Relaxed structures from a DFT study of a free-standing (-111) film of 5 cation layers cut from monoclinic (P21/c) HfO2; with 4 × (O added as a peroxide) on each face per 44 Å² cell

They can include metastable forms, forms that only their symmetry keeps from distorting, and reference structures, such as a clean host or a free molecule. Many lattices were held, and may come from another functional. Learned potentials proposed many of the starting structures, and made any amorphous part.

A film (20 Hf and 48 O atoms), relaxed in r2SCAN+rVV10:
68
Lattice="6.6928 0 0 3.2212 6.5086 0 0 0 30.9" pbc="T T F"
O 2.529 4.519 6.987
O 5.766 2.448 7.34
O 4.281 6.378 7.803
O 8.317 3.855 7.922
O 5.544 3.556 8.285
O 7.094 6.244 8.431
Hf 3.546 4.331 8.689
O 3.221 6.432 8.835
O 3.417 2.242 8.934
Hf 5.341 1.531 9.092
Hf 2.123 0.767 9.367
Hf 7.131 4.324 9.532
O 7.299 2.208 9.814
O 7.376 6.464 9.887
O 5.188 5.226 10.055
O 2.345 4.395 10.408
O 5.142 2.012 11.098
O 2.314 1.076 11.468
O 6.867 4.141 11.699
Hf 7.058 1.979 12.001
O 3.389 6.443 12.017
Hf 5.339 5.541 12.218
Hf 8.814 4.896 12.393
O 4.056 4.024 12.634
Hf 3.846 1.988 12.674
O 7.303 6.321 12.94
O 1.885 2.885 13.193
O 5.788 2.018 13.577
O 5.125 6.066 14.203
O 9.034 5.213 14.577
O 3.613 1.781 14.814
Hf 7.065 6.109 15.103
O 6.855 4.073 15.162
Hf 2.114 3.202 15.349
Hf 5.575 2.527 15.551
O 0.834 1.656 15.737
Hf 3.845 6.128 15.796
O 4.075 3.948 16.086
O 5.348 0.516 16.323
O 5.785 6.171 16.696
O 1.901 3.711 17.322
O 5.803 2.844 17.707
O 3.607 5.916 17.96
Hf 3.843 3.741 18.226
O 3.632 1.705 18.265
Hf 5.567 0.833 18.507
Hf 2.349 0.188 18.681
Hf 7.323 3.75 18.899
O 7.52 5.795 18.883
O 0.821 1.588 19.201
O 5.374 4.653 19.431
O 2.546 3.717 19.802
O 5.342 1.334 20.491
O 2.5 0.503 20.844
O 3.532 5.774 21.012
O 7.082 3.522 21.085
Hf 7.249 1.405 21.367
Hf 5.565 4.962 21.533
Hf 2.347 4.198 21.807
O 4.27 3.487 21.964
O 7.689 5.806 22.065
Hf 4.141 1.399 22.21
O 3.815 5.994 22.469
O 2.143 2.173 22.614
O 6.063 1.872 22.978
O 6.628 5.859 23.096
O 1.922 3.281 23.559
O 5.156 1.212 23.913

A film (20 Hf and 48 O atoms), relaxed in r2SCAN+rVV10:
68
Lattice="6.6928 0 0 3.2212 6.5086 0 0 0 30.8" pbc="T T F"
O 2.481 4.801 6.985
O 7.115 0.905 7.657
O 8.338 3.933 7.834
O 3.421 2.044 7.911
O 6.539 6.022 7.965
O 5.446 3.534 8.295
Hf 3.536 4.407 8.638
O 0.062 0.036 8.817
Hf 5.403 1.652 8.948
Hf 2.032 0.834 9.158
O 7.27 6.499 9.171
O 3.391 2.437 9.35
Hf 6.988 4.407 9.371
O 7.313 2.329 9.775
O 5.109 5.383 9.989
O 8.963 4.678 10.259
O 5.175 1.755 10.958
O 2.338 1.086 11.323
O 6.824 4.178 11.555
Hf 7.079 1.991 11.881
Hf 5.333 5.58 12.123
O 3.415 6.482 12.078
O 4.038 4 12.343
Hf 8.802 4.921 12.267
Hf 3.852 1.985 12.555
O 7.303 6.326 12.86
O 1.889 2.91 13.07
O 5.77 2.139 13.439
O 5.143 5.977 14.129
O 9.048 5.192 14.481
O 3.614 1.768 14.685
Hf 7.075 6.088 15.008
O 6.878 4.062 15.113
Hf 2.122 3.19 15.246
Hf 5.584 2.512 15.438
O 0.836 1.628 15.575
Hf 3.852 6.106 15.703
O 4.087 3.922 15.99
O 5.355 0.509 16.219
O 5.792 6.182 16.602
O 1.919 3.661 17.228
O 5.82 2.82 17.609
O 3.615 5.891 17.858
Hf 3.859 3.714 18.129
O 3.651 1.682 18.186
Hf 5.581 0.812 18.411
Hf 2.363 0.164 18.588
Hf 7.338 3.725 18.802
O 7.535 5.768 18.774
O 0.836 1.561 19.105
O 5.389 4.631 19.335
O 2.56 3.699 19.706
O 5.36 1.306 20.398
O 2.517 0.479 20.751
O 3.55 5.749 20.918
O 7.097 3.496 20.989
Hf 7.267 1.38 21.272
Hf 5.581 4.938 21.438
Hf 2.363 4.174 21.712
O 4.286 3.463 21.868
O 7.704 5.781 21.966
Hf 4.158 1.374 22.116
O 3.831 5.97 22.375
O 2.16 2.149 22.52
O 6.08 1.854 22.882
O 6.647 5.834 23.001
O 1.938 3.257 23.464
O 5.18 1.181 23.815
